Relaxed structures from a DFT study of Si on Ga's site at the perfect basal screw dislocation in GaN (P63mc)

They can include metastable forms and reference structures, such as a clean host or a free molecule. Learned potentials proposed many of the starting structures, and made any amorphous part.

The defect in the dipole's cell (Ga287N288Si, charge +1), relaxed in r2SCAN:
576
Lattice="16.6421 -15.5336 1.5917 16.5744 15.5336 -1.592 0 0 12.7345" pbc="T T T"
N 23.27 7.44 -0.688
Ga 10.366 8.06 -0.627
N 12.208 7.45 -0.476
Ga 21.434 8.092 -0.518
N 21.436 10.044 -0.497
Ga 12.191 10.659 -0.493
N 21.433 4.875 -0.408
Ga 12.222 5.496 -0.418
N 17.738 7.459 -0.41
Ga 15.9 8.09 -0.401
N 15.898 10.042 -0.404
Ga 17.74 10.679 -0.399
Ga 21.404 2.928 -0.25
N 15.905 4.868 -0.315
Ga 17.742 5.508 -0.326
N 17.725 12.631 -0.324
Ga 15.892 13.269 -0.3
N 12.205 2.265 -0.185
N 17.725 2.275 -0.139
Ga 15.893 2.916 -0.148
N 15.93 -0.318 0.135
Ga 17.757 0.328 0.111
N 21.451 -0.321 0.201
Ga 12.241 0.318 0.179
N 3.859 2.276 0.208
Ga 29.741 2.904 0.195
N 17.773 -2.903 0.324
Ga 15.931 -2.268 0.299
Ga 23.247 0.36 0.261
N 12.246 -2.918 0.389
Ga 21.459 -2.27 0.417
N 10.43 -0.323 0.377
N 26.019 2.186 0.366
Ga 10.413 -2.268 0.531
N 23.306 -2.894 0.628
Ga 7.608 2.904 0.561
N 7.612 4.856 0.612
Ga 26.053 5.488 0.63
N 10.404 -5.501 0.653
Ga 23.307 -4.851 0.66
N 27.013 -5.52 0.944
Ga 6.701 -4.848 0.937
Ga 24.203 8.086 0.882
N 6.689 -2.893 0.964
Ga 24.222 2.891 1.034
N 24.227 4.838 0.979
Ga 9.442 5.486 0.967
N 9.43 7.444 0.954
Si 27.023 -2.276 1.082
N 20.501 7.461 1.088
Ga 13.134 8.089 1.12
N 13.127 10.053 1.098
Ga 20.505 10.679 1.111
N 28.7 -2.876 1.184
Ga 4.853 -2.27 1.174
N 27.042 -0.501 1.192
N 9.392 2.252 1.242
N 13.147 4.862 1.199
Ga 20.502 5.513 1.184
N 14.972 7.459 1.19
Ga 18.663 8.095 1.175
N 18.663 10.046 1.184
Ga 14.975 10.673 1.186
Ga 6.644 0.351 1.317
N 18.666 4.872 1.271
Ga 14.982 5.504 1.263
N 14.948 12.625 1.264
Ga 18.656 13.268 1.275
N 4.836 -0.319 1.39
Ga 28.846 0.292 1.409
N 20.472 2.273 1.381
Ga 13.136 2.912 1.397
Ga 18.647 2.922 1.43
N 32.533 -0.319 1.456
Ga 1.149 0.329 1.48
N 14.969 2.272 1.459
N 14.998 -13.267 1.724
N 18.69 -0.317 1.728
Ga 15.001 0.322 1.709
Ga 20.51 0.34 1.743
Ga 18.679 -12.612 1.751
N 13.177 -0.322 1.787
N 28.798 2.229 1.772
Ga 4.794 2.927 1.84
N 18.697 -10.661 1.912
Ga 15.013 -10.034 1.921
N 15.011 -2.91 1.906
Ga 18.695 -2.267 1.908
N 13.177 -10.686 1.99
Ga 20.533 -10.021 2
N 15.007 -8.084 1.993
Ga 18.694 -7.439 2.009
N 18.701 -5.488 1.999
Ga 15.009 -4.859 1.993
N 20.54 -2.902 2.011
Ga 13.171 -2.272 1.954
N 24.309 -0.308 2.021
Ga 9.445 0.319 1.96
N 6.589 2.244 2.025
Ga 26.986 2.902 1.953
N 20.535 -8.071 2.096
Ga 13.167 -7.449 2.06
N 13.172 -5.501 2.074
Ga 20.539 -4.856 2.073
N 9.465 -8.096 2.234
N 9.463 -2.906 2.165
Ga 24.248 -2.246 2.214
N 26.996 4.839 2.18
Ga 6.662 5.49 2.194
Ga 24.237 -7.449 2.304
N 24.252 -5.482 2.272
Ga 9.473 -4.856 2.257
N 7.635 -5.494 2.507
Ga 26.087 -4.872 2.508
N 26.149 -2.872 2.487
Ga 7.64 -2.256 2.545
N 23.27 7.439 2.494
N 10.389 4.854 2.598
Ga 23.274 5.486 2.581
Ga 10.363 8.084 2.556
N 23.2 2.238 2.748
N 12.205 7.459 2.705
Ga 21.433 8.091 2.665
N 21.436 10.044 2.687
Ga 12.211 10.663 2.698
N 3.918 -2.902 2.764
Ga 29.765 -2.265 2.831
N 7.687 -0.311 2.757
Ga 26.039 0.305 2.829
Ga 10.378 2.908 2.833
N 21.432 4.875 2.774
Ga 12.22 5.502 2.765
N 17.737 7.459 2.773
Ga 15.899 8.091 2.782
N 15.895 10.044 2.777
Ga 17.738 10.679 2.784
Ga 21.401 2.927 2.933
N 15.906 4.867 2.868
Ga 17.741 5.509 2.857
N 17.724 12.631 2.856
Ga 15.888 13.266 2.882
N 2.075 -0.316 3.046
N 29.778 -0.329 2.986
Ga 3.901 0.34 3.031
N 12.205 2.264 2.998
N 17.726 2.274 3.044
Ga 15.893 2.915 3.035
Ga 31.61 0.322 3.063
N 17.755 -13.26 3.321
Ga 15.925 -12.618 3.33
N 15.931 -0.318 3.319
Ga 17.758 0.328 3.294
N 21.453 -0.323 3.383
Ga 12.241 0.317 3.363
N 3.859 2.275 3.392
Ga 29.74 2.905 3.375
N 15.937 -10.671 3.499
Ga 17.773 -10.025 3.51
N 17.774 -2.904 3.507
Ga 15.932 -2.268 3.482
Ga 23.249 0.356 3.456
N 26.001 2.232 3.532
N 21.463 -10.655 3.593
Ga 12.252 -10.035 3.602
N 17.771 -8.076 3.593
Ga 15.93 -7.444 3.584
N 15.935 -5.494 3.586
Ga 17.773 -4.854 3.582
N 12.247 -2.918 3.573
Ga 21.475 -2.273 3.6
N 10.43 -0.323 3.561
N 12.239 -8.088 3.66
Ga 21.465 -7.442 3.703
N 21.476 -5.486 3.68
Ga 12.244 -4.865 3.672
Ga 10.413 -2.268 3.715
Ga 7.609 2.905 3.745
Ga 10.399 -7.45 3.811
N 10.404 -5.5 3.836
Ga 23.312 -4.852 3.844
N 23.334 -2.892 3.8
N 7.613 4.857 3.796
Ga 26.051 5.49 3.813
N 23.303 -8.086 3.873
N 27.006 -5.484 4.118
Ga 6.701 -4.848 4.12
N 6.689 -2.893 4.147
Ga 9.443 5.491 4.149
N 9.432 7.449 4.135
Ga 24.202 8.085 4.065
Ga 24.214 2.903 4.215
N 24.223 4.848 4.164
Ga 27.041 -2.262 4.251
N 20.501 7.461 4.271
Ga 13.136 8.084 4.307
N 13.135 10.035 4.291
Ga 20.504 10.68 4.294
N 28.854 -2.923 4.385
Ga 4.853 -2.27 4.357
N 27.041 -0.329 4.39
N 9.393 2.251 4.426
N 13.147 4.863 4.38
Ga 14.983 5.502 4.446
Ga 20.502 5.514 4.368
N 14.975 7.455 4.374
Ga 18.662 8.095 4.358
N 18.662 10.046 4.367
Ga 14.976 10.673 4.374
Ga 6.644 0.351 4.501
N 18.666 4.872 4.455
N 14.971 12.623 4.46
Ga 18.655 13.267 4.458
N 4.836 -0.319 4.574
N 32.531 -0.32 4.637
Ga 28.851 0.322 4.598
N 14.969 2.272 4.642
N 20.471 2.272 4.564
Ga 13.136 2.913 4.58
Ga 18.646 2.921 4.614
Ga 1.147 0.328 4.663
N 14.996 -13.267 4.905
Ga 18.679 -12.612 4.935
N 18.69 -0.317 4.911
Ga 15.001 0.322 4.893
Ga 20.511 0.338 4.926
N 13.177 -0.322 4.97
N 28.809 2.258 4.959
Ga 4.794 2.927 5.024
N 18.697 -10.661 5.096
Ga 15.014 -10.033 5.104
N 15.012 -2.909 5.09
Ga 13.172 -2.272 5.138
Ga 18.699 -2.267 5.089
Ga 9.445 0.319 5.143
Ga 26.985 2.907 5.13
N 13.178 -10.683 5.168
Ga 20.533 -10.021 5.184
N 15.007 -8.083 5.176
Ga 13.168 -7.447 5.244
Ga 18.694 -7.439 5.192
N 18.702 -5.488 5.182
Ga 15.01 -4.859 5.176
N 20.546 -2.902 5.192
N 24.302 -0.31 5.2
N 6.59 2.245 5.209
N 20.535 -8.071 5.28
N 13.172 -5.5 5.258
Ga 20.541 -4.856 5.257
N 9.463 -2.906 5.349
N 9.465 -8.094 5.417
Ga 9.472 -4.856 5.441
Ga 24.251 -2.251 5.421
N 26.996 4.846 5.363
Ga 6.662 5.489 5.378
Ga 24.234 -7.45 5.488
N 24.243 -5.492 5.457
N 7.634 -5.494 5.69
Ga 26.077 -4.86 5.707
Ga 7.639 -2.255 5.729
N 23.269 7.443 5.678
Ga 10.366 8.083 5.742
N 26.076 -2.905 5.781
N 10.387 4.855 5.781
Ga 23.271 5.491 5.766
Ga 21.432 8.093 5.849
N 3.917 -2.902 5.947
N 7.686 -0.311 5.941
N 23.198 2.242 5.93
Ga 12.22 5.499 5.949
N 12.206 7.453 5.891
N 21.434 10.045 5.87
Ga 12.211 10.666 5.879
Ga 29.782 -2.272 6.01
Ga 26.052 0.322 6.004
Ga 10.377 2.908 6.016
N 21.43 4.876 5.958
Ga 17.742 5.508 6.041
N 17.739 7.459 5.957
Ga 15.9 8.09 5.966
N 15.898 10.041 5.963
Ga 17.739 10.679 5.968
N 17.732 12.63 6.044
Ga 21.4 2.928 6.117
N 15.906 4.866 6.052
Ga 15.897 13.265 6.069
N 2.074 -0.316 6.229
N 29.782 -0.325 6.17
Ga 3.9 0.339 6.214
Ga 31.609 0.323 6.248
N 12.204 2.265 6.182
N 17.726 2.274 6.228
Ga 15.893 2.915 6.219
N 17.754 -13.26 6.504
Ga 15.924 -12.618 6.513
N 15.931 -0.318 6.502
Ga 12.241 0.318 6.547
Ga 17.758 0.327 6.477
N 21.45 -0.32 6.568
Ga 23.251 0.355 6.635
N 3.858 2.275 6.575
Ga 29.744 2.914 6.562
N 15.936 -10.67 6.682
Ga 17.773 -10.025 6.693
N 17.777 -2.903 6.69
Ga 15.933 -2.268 6.665
N 10.43 -0.323 6.744
N 26.001 2.244 6.717
N 21.463 -10.655 6.777
Ga 12.253 -10.035 6.785
N 12.24 -8.087 6.842
N 17.772 -8.075 6.777
Ga 15.931 -7.443 6.768
N 15.936 -5.493 6.77
Ga 17.774 -4.854 6.766
N 12.247 -2.918 6.756
Ga 21.466 -2.27 6.789
Ga 21.465 -7.443 6.887
N 21.473 -5.488 6.866
Ga 12.244 -4.865 6.855
Ga 10.413 -2.268 6.899
Ga 7.609 2.905 6.93
Ga 10.4 -7.45 6.995
N 10.404 -5.5 7.019
Ga 23.308 -4.849 7.027
N 23.308 -2.892 7.001
N 7.613 4.858 6.981
Ga 26.051 5.492 6.996
N 23.303 -8.088 7.059
Ga 24.202 8.087 7.249
N 27.011 -5.493 7.311
Ga 6.7 -4.847 7.304
N 6.687 -2.893 7.331
N 24.221 4.852 7.347
Ga 9.444 5.492 7.333
N 9.433 7.45 7.322
Ga 27.023 -2.269 7.439
Ga 24.217 2.907 7.393
Ga 4.851 -2.271 7.541
N 20.501 7.462 7.455
Ga 13.137 8.083 7.489
Ga 18.662 8.095 7.542
N 13.137 10.035 7.476
Ga 20.504 10.68 7.479
N 28.851 -2.92 7.569
N 27.039 -0.327 7.581
N 9.392 2.251 7.609
N 13.147 4.863 7.565
N 18.665 4.872 7.639
Ga 14.983 5.502 7.63
Ga 20.501 5.514 7.551
N 14.976 7.454 7.558
N 18.661 10.046 7.553
Ga 14.977 10.673 7.557
N 14.971 12.623 7.645
Ga 18.654 13.267 7.646
Ga 6.643 0.351 7.684
N 20.47 2.274 7.749
N 4.835 -0.319 7.758
N 32.534 -0.32 7.822
Ga 1.149 0.328 7.847
Ga 28.85 0.319 7.778
N 14.969 2.272 7.826
Ga 13.136 2.913 7.764
Ga 18.645 2.922 7.797
N 14.999 -13.265 8.09
Ga 18.678 -12.612 8.119
N 18.689 -0.317 8.096
Ga 15.001 0.322 8.076
Ga 20.508 0.34 8.109
N 28.811 2.26 8.143
N 13.177 -0.322 8.154
Ga 4.793 2.927 8.207
N 18.696 -10.661 8.279
Ga 15.015 -10.03 8.288
N 15.011 -2.909 8.272
Ga 13.172 -2.272 8.321
Ga 18.696 -2.267 8.276
Ga 9.445 0.319 8.327
Ga 26.987 2.909 8.312
N 13.179 -10.676 8.353
Ga 20.533 -10.021 8.367
N 15.008 -8.081 8.359
Ga 13.168 -7.447 8.427
Ga 18.694 -7.439 8.376
N 13.172 -5.499 8.441
N 18.701 -5.488 8.367
Ga 15.01 -4.859 8.36
Ga 20.54 -4.855 8.441
N 20.54 -2.901 8.382
N 24.301 -0.313 8.385
N 6.589 2.244 8.392
N 20.535 -8.071 8.464
N 9.463 -2.906 8.532
N 26.996 4.848 8.548
N 9.465 -8.092 8.6
N 24.245 -5.489 8.641
Ga 9.472 -4.856 8.624
Ga 24.251 -2.252 8.607
Ga 6.663 5.492 8.562
Ga 24.236 -7.448 8.67
N 7.634 -5.493 8.873
Ga 26.08 -4.857 8.894
Ga 7.639 -2.256 8.912
Ga 23.271 5.492 8.949
N 23.269 7.444 8.862
Ga 10.366 8.086 8.927
N 26.077 -2.902 9.01
N 10.389 4.854 8.964
Ga 21.433 8.093 9.033
N 3.917 -2.901 9.134
N 7.686 -0.311 9.124
N 23.198 2.243 9.112
N 21.431 4.877 9.142
Ga 12.22 5.501 9.133
N 12.206 7.457 9.076
N 17.738 7.459 9.141
Ga 15.899 8.091 9.15
N 21.435 10.045 9.054
Ga 12.215 10.666 9.058
Ga 29.782 -2.271 9.183
Ga 26.053 0.322 9.18
Ga 10.378 2.907 9.199
N 15.906 4.866 9.236
Ga 17.742 5.509 9.225
N 15.895 10.043 9.15
Ga 17.738 10.68 9.154
N 17.723 12.631 9.232
Ga 21.4 2.929 9.3
Ga 15.885 13.264 9.258
N 2.073 -0.317 9.415
N 29.783 -0.325 9.354
Ga 3.9 0.339 9.399
Ga 31.61 0.322 9.431
N 12.205 2.264 9.365
N 17.726 2.275 9.412
Ga 15.893 2.915 9.403
N 17.755 -13.26 9.688
Ga 15.926 -12.618 9.697
N 15.93 -0.318 9.686
Ga 12.241 0.317 9.73
Ga 17.756 0.328 9.661
Ga 29.745 2.914 9.743
Ga 15.93 -2.268 9.849
N 21.45 -0.321 9.753
Ga 23.247 0.357 9.808
N 3.859 2.276 9.759
N 15.936 -10.67 9.866
Ga 17.773 -10.025 9.877
Ga 17.772 -4.854 9.949
N 12.247 -2.918 9.939
N 17.772 -2.903 9.874
N 10.43 -0.323 9.927
N 26.001 2.241 9.902
N 21.464 -10.654 9.961
Ga 12.253 -10.033 9.97
N 12.24 -8.085 10.027
N 17.771 -8.075 9.961
Ga 15.93 -7.442 9.952
N 15.935 -5.493 9.954
Ga 12.244 -4.865 10.039
Ga 21.468 -2.27 9.975
Ga 21.465 -7.441 10.07
N 21.476 -5.486 10.051
Ga 10.413 -2.268 10.082
Ga 7.609 2.904 10.112
N 23.305 -8.082 10.244
Ga 10.399 -7.451 10.179
N 10.404 -5.5 10.203
Ga 23.312 -4.847 10.21
N 23.319 -2.891 10.198
N 7.612 4.856 10.163
Ga 26.053 5.487 10.182
Ga 24.203 8.085 10.433
N 27.011 -5.482 10.506
Ga 6.701 -4.848 10.488
N 6.689 -2.893 10.515
N 24.221 4.851 10.53
Ga 9.442 5.486 10.514
N 9.431 7.444 10.501
Ga 27.04 -2.258 10.633
Ga 24.218 2.906 10.573
N 20.502 7.461 10.639
N 28.855 -2.92 10.75
Ga 4.853 -2.27 10.725
N 13.148 4.862 10.748
Ga 20.502 5.514 10.736
N 14.973 7.457 10.742
Ga 13.135 8.087 10.675
Ga 18.663 8.095 10.726
N 13.13 10.047 10.666
N 18.663 10.046 10.736
Ga 14.975 10.673 10.743
Ga 20.505 10.68 10.663
N 27.041 -0.324 10.765
N 9.392 2.251 10.793
N 18.666 4.872 10.823
Ga 14.983 5.503 10.814
N 14.941 12.625 10.841
Ga 18.656 13.268 10.828
N 4.836 -0.319 10.941
Ga 6.644 0.35 10.868
N 20.472 2.275 10.933
Ga 13.136 2.912 10.947
N 32.53 -0.321 11.009
Ga 1.147 0.327 11.032
Ga 28.854 0.323 10.955
N 14.97 2.272 11.01
Ga 18.646 2.922 10.982
N 15.001 -13.266 11.274
Ga 18.678 -12.612 11.303
N 13.177 -0.322 11.338
N 18.688 -0.316 11.279
Ga 15.001 0.322 11.26
Ga 20.508 0.341 11.292
N 28.813 2.257 11.325
Ga 4.794 2.927 11.391
N 13.178 -10.677 11.538
N 18.696 -10.662 11.463
Ga 15.014 -10.031 11.472
N 15.008 -8.082 11.544
Ga 15.009 -4.859 11.544
N 15.01 -2.91 11.457
Ga 13.171 -2.272 11.505
Ga 18.692 -2.266 11.458
Ga 9.445 0.319 11.51
Ga 26.986 2.891 11.499
Ga 20.533 -10.021 11.55
N 20.534 -8.07 11.647
Ga 13.167 -7.449 11.612
Ga 18.693 -7.439 11.56
N 13.171 -5.501 11.626
N 18.7 -5.488 11.55
Ga 20.538 -4.855 11.623
N 20.534 -2.902 11.562
N 24.305 -0.321 11.575
N 6.589 2.244 11.576
N 9.463 -2.906 11.716
N 26.991 4.833 11.735
Ga 6.663 5.492 11.744
N 9.466 -8.096 11.786
N 24.262 -5.47 11.828
Ga 9.472 -4.856 11.808
Ga 24.25 -2.245 11.803
Ga 24.241 -7.442 11.854
N 7.634 -5.494 12.058
Ga 26.098 -4.858 12.095
Ga 7.64 -2.256 12.096
N 10.388 4.855 12.148
Ga 23.274 5.487 12.134
N 3.918 -2.901 12.316
N 26.172 -2.852 12.313
N 7.687 -0.311 12.308
N 23.205 2.241 12.297
Ga 29.757 -2.265 12.361
Ga 26.051 0.291 12.36
Ga 10.378 2.907 12.383
N 29.778 -0.326 12.539
N 2.075 -0.316 12.598
Ga 3.901 0.34 12.582
Ga 31.609 0.323 12.616
N 17.754 -13.261 12.872
Ga 15.925 -12.618 12.881
N 15.936 -10.671 13.05
N 21.464 -10.653 13.144
Ga 17.772 -10.025 13.061
N 17.771 -8.076 13.145
Ga 15.93 -7.443 13.136
N 15.935 -5.494 13.138
Ga 17.772 -4.854 13.133
Ga 12.25 -10.041 13.155
N 12.239 -8.092 13.211
N 21.475 -5.488 13.232
Ga 12.244 -4.865 13.223
Ga 21.464 -7.443 13.253
N 23.306 -8.081 13.423
Ga 10.4 -7.451 13.363
